Relaxed surfaces of Nb3Mn3BeSi2 (P-62m)

Miller indices refer to the conventional cell with roughly a = 6.4 Å, c = 3.5 Å. A slab's termination, or an adsorbate's site, needn't be the most stable one. Unless it was free, the lattice is the bulk crystal's, which may come from another functional.

A (11-21) slab (5 Be, 15 Mn, 15 Nb and 10 Si atoms, net moment 37.9 μB), relaxed in r2SCAN with the first 15 atoms held:
45
Lattice="7.3744 0 0 -1.2071 7.275 0 0 0 25.5265" pbc="T T F"
Nb 3.653 0.743 10.788
Nb 0.135 3.725 10.788
Si 6.167 1.476 11.002
Si 0.446 6.326 11.002
Mn 2.619 3.089 12.146
Be 4.134 4.876 12.191
Nb 0.792 0.934 12.62
Mn 6.336 5.382 12.808
Mn 4.272 7.132 12.808
Nb 5.306 2.694 13.166
Nb 1.789 5.675 13.166
Si 3.307 1.001 13.38
Si 0.446 3.426 13.38
Mn 4.272 5.04 14.524
Be 5.787 6.826 14.569
Be 0.911 1.074 7.449
Mn 5.583 6.586 7.471
Mn 3.101 1.586 8.141
Mn 1.057 3.319 8.141
Nb 3.612 4.261 8.056
Si 6.194 4.341 8.418
Si 3.268 6.821 8.418
Nb 5.909 1.759 8.481
Nb 0.768 6.118 8.481
Mn 0.943 1.112 9.749
Be 2.46 2.902 9.909
Nb 5.294 6.244 10.242
Mn 4.686 3.434 10.362
Mn 2.62 5.185 10.362
Nb 2.431 2.868 15.014
Mn 1.831 0.065 15.22
Mn -0.236 1.817 15.22
Nb 4.659 0.348 15.525
Nb -0.419 4.653 15.525
Si 4.947 2.966 15.721
Si 2.116 5.366 15.721
Mn 5.898 6.957 16.939
Be 1.242 1.465 16.99
Nb 4.133 4.876 17.311
Mn 3.493 1.975 17.559
Mn 1.376 3.769 17.559
Nb 6.273 2.362 17.779
Nb 1.303 6.575 17.779
Si 5.001 0.075 18.214
Si -0.745 4.946 18.214

A (10-10) slab (2 Be, 6 Mn, 6 Nb and 4 Si atoms, net moment 13.9 μB), relaxed in r2SCAN:
18
Lattice="3.4918 0 0 0 6.4953 0 0 0 25.0161" pbc="T T F"
Nb 1.746 1.892 7.62
Si 0 6.473 7.776
Mn 0 4.036 8.357
Mn 0 1.703 9.661
Be 1.746 3.268 9.744
Nb 1.746 5.902 9.686
Mn 0 4.022 11.077
Si 0 0.01 11.54
Nb 1.746 1.923 12.011
Nb 1.746 5.171 13.005
Si 0 3.258 13.476
Mn 0 0.774 13.939
Be 1.746 0.02 15.272
Nb 1.746 2.654 15.33
Mn 0 4.951 15.355
Mn 0 0.788 16.659
Si 0 3.225 17.24
Nb 1.746 5.139 17.396

A (11-20) slab (4 Be, 12 Mn, 12 Nb and 8 Si atoms, net moment 30.8 μB), relaxed in r2SCAN with the first 15 atoms held:
36
Lattice="3.4918 0 0 0 11.2503 0 0 0 26.8663" pbc="T T F"
Be 1.746 0 11.419
Si 0 3.75 11.419
Si 0 7.5 11.419
Nb 1.746 5.625 12.004
Nb 1.746 2.306 12.75
Nb 1.746 8.945 12.75
Mn 0 0 12.981
Mn 0 4.272 13.885
Mn 0 6.978 13.885
Si 0 1.875 14.666
Be 1.746 5.625 14.666
Si 0 9.375 14.666
Nb 1.746 0 15.252
Nb 1.746 3.32 15.998
Nb 1.746 7.931 15.998
Mn 0 4.225 7.385
Mn 0 7.025 7.385
Si 0 1.842 8.185
Be 1.746 5.625 8.173
Si 0 9.408 8.185
Nb 1.746 0 8.837
Nb 1.746 3.31 9.511
Nb 1.746 7.94 9.511
Mn 0 5.625 9.744
Mn 0 1.334 10.654
Mn 0 9.917 10.654
Mn 0 5.625 16.249
Mn 0 1.377 17.148
Mn 0 9.873 17.148
Be 1.746 0 17.819
Si 0 3.755 17.991
Si 0 7.496 17.991
Nb 1.746 5.625 18.321
Nb 1.746 2.17 19.068
Nb 1.746 9.08 19.068
Mn 0 0 19.439

A (20-21) slab (10 Be, 30 Mn, 30 Nb and 20 Si atoms, net moment 74.7 μB), relaxed in r2SCAN:
90
Lattice="6.4953 0 0 0 17.9347 0 0 0 25.7319" pbc="T T F"
Mn 1.578 0.128 7.485
Si 3.223 3.862 7.994
Si 6.491 12.856 8.02
Nb 4.544 6.087 8.282
Nb 1.272 15.13 8.266
Be 6.404 1.402 8.528
Mn 2.475 8.169 8.503
Be 3.34 10.345 8.451
Mn 5.738 17.103 8.486
Nb 3.86 1.363 8.632
Mn 5.668 3.685 8.581
Nb 0.622 10.344 8.617
Mn 2.438 12.603 8.557
Si 0.016 7.756 8.706
Si 3.31 16.694 8.669
Nb 1.376 5.506 8.962
Nb 4.624 14.456 8.978
Mn 1.584 2.721 9.471
Mn 4.858 11.748 9.565
Nb 4.606 8.894 10.245
Nb 1.352 17.862 10.263
Si 3.225 6.631 10.355
Si 6.473 15.593 10.373
Mn 5.692 1.879 10.637
Mn 2.475 10.787 10.559
Be 0.04 4.063 10.712
Nb 3.812 4.086 10.697
Mn 5.716 6.263 10.66
Be 3.25 13.02 10.725
Nb 0.592 13.052 10.705
Mn 2.473 15.245 10.676
Si 3.223 1.554 11.077
Nb 1.297 8.233 11.087
Si 6.492 10.514 11.063
Nb 4.539 17.21 11.077
Mn 1.559 5.444 11.784
Mn 4.804 14.393 11.779
Si 6.477 0.364 12.48
Nb 1.319 2.634 12.475
Si 3.247 9.333 12.47
Nb 4.583 11.599 12.485
Mn 5.69 4.607 12.828
Mn 2.442 0.023 12.904
Nb 3.841 6.802 12.858
Be 6.475 6.798 12.862
Mn 5.698 8.99 12.877
Mn 2.45 13.574 12.855
Nb 0.593 15.762 12.874
Be 3.228 15.767 12.87
Nb 1.335 10.966 13.247
Nb 4.566 1.995 13.257
Si 3.23 4.266 13.252
Si -0.001 13.231 13.262
Mn 4.807 17.12 13.948
Mn 1.556 8.172 13.953
Nb 4.544 14.331 14.645
Si 6.47 3.076 14.655
Nb 1.291 5.354 14.654
Si 3.244 12.051 14.668
Nb 0.564 0.543 15.035
Be 3.288 0.567 15.02
Be 0.002 9.544 15.007
Nb 3.84 9.513 15.026
Mn 2.444 2.75 15.095
Mn 5.721 7.319 15.056
Mn 2.468 16.302 15.072
Mn 5.723 11.777 15.173
Si 3.225 6.972 15.359
Si 6.472 15.933 15.377
Nb 4.6 4.703 15.469
Nb 1.358 13.67 15.487
Mn 1.61 10.816 16.167
Mn 4.831 1.908 16.261
Nb 1.377 8.108 16.754
Nb 4.623 17.059 16.77
Si 3.264 14.808 17.026
Nb 0.613 3.267 17.099
Si 0.062 5.871 17.063
Nb 3.869 12.22 17.115
Mn 2.421 0.944 17.15
Be 3.156 3.228 17.204
Mn 2.49 5.461 17.246
Mn 5.686 9.962 17.175
Mn 5.723 14.395 17.229
Be 0.093 12.22 17.281
Nb 1.296 16.478 17.45
Nb 4.52 7.434 17.466
Si 6.471 0.768 17.738
Si 3.244 9.709 17.712
Mn 4.825 4.501 18.247

A (21-31) slab (6 Be, 18 Mn, 18 Nb and 12 Si atoms, net moment 46.4 μB), relaxed in r2SCAN with the first 21 atoms held:
54
Lattice="7.3744 0 0 0.4463 9.5269 0 0 0 25.021" pbc="T T F"
Nb 1.789 7.223 10.367
Nb 0.792 2.496 11.022
Nb 5.306 4.336 11.111
Si 0.446 5.098 11.136
Be 5.787 8.688 11.439
Mn 5.479 1.499 11.473
Si 3.307 2.75 11.741
Mn 4.272 6.946 11.841
Mn 0.615 9.332 11.91
Nb 2.996 0.178 12.183
Nb 2.445 4.978 12.838
Nb 6.959 6.818 12.927
Si 2.1 7.581 12.952
Be 6.994 1.643 13.255
Mn 7.133 3.982 13.289
Si 4.96 5.232 13.557
Mn 1.822 2.287 13.726
Mn 5.926 9.429 13.657
Nb 4.649 2.66 13.999
Nb 4.099 7.46 14.654
Nb 1.238 9.3 14.743
Si 4.51 0.134 7.528
Nb 5.284 7.119 7.614
Nb 2.539 8.89 7.642
Be 2.558 3.799 7.809
Mn 2.725 6.182 7.922
Si 0.492 7.269 7.939
Mn 1.061 2.025 8.223
Mn 4.767 4.483 8.336
Nb 7.581 4.757 8.618
Si 6.175 2.589 9.161
Nb 6.981 9.495 9.173
Nb 3.664 1.847 9.314
Mn 4.208 8.488 9.645
Be 4.132 6.19 9.723
Si 1.64 0.283 9.957
Mn 2.601 4.449 10.013
Mn 6.352 6.838 10.033
Si 3.322 0.519 14.739
Be 1.317 4.106 15.041
Mn 1.41 6.458 15.113
Si 6.624 7.729 15.312
Mn 7.165 2.415 15.573
Mn 3.517 4.747 15.645
Nb 6.335 5.148 15.719
Nb 5.347 0.429 16.395
Nb 2.538 2.215 16.435
Si 5.023 3.05 16.685
Be 2.818 6.604 16.905
Mn 3.021 8.925 16.897
Si 0.479 0.759 17.281
Mn 1.199 4.775 17.302
Mn 5.159 7.168 17.323
Nb 0.597 7.735 17.435
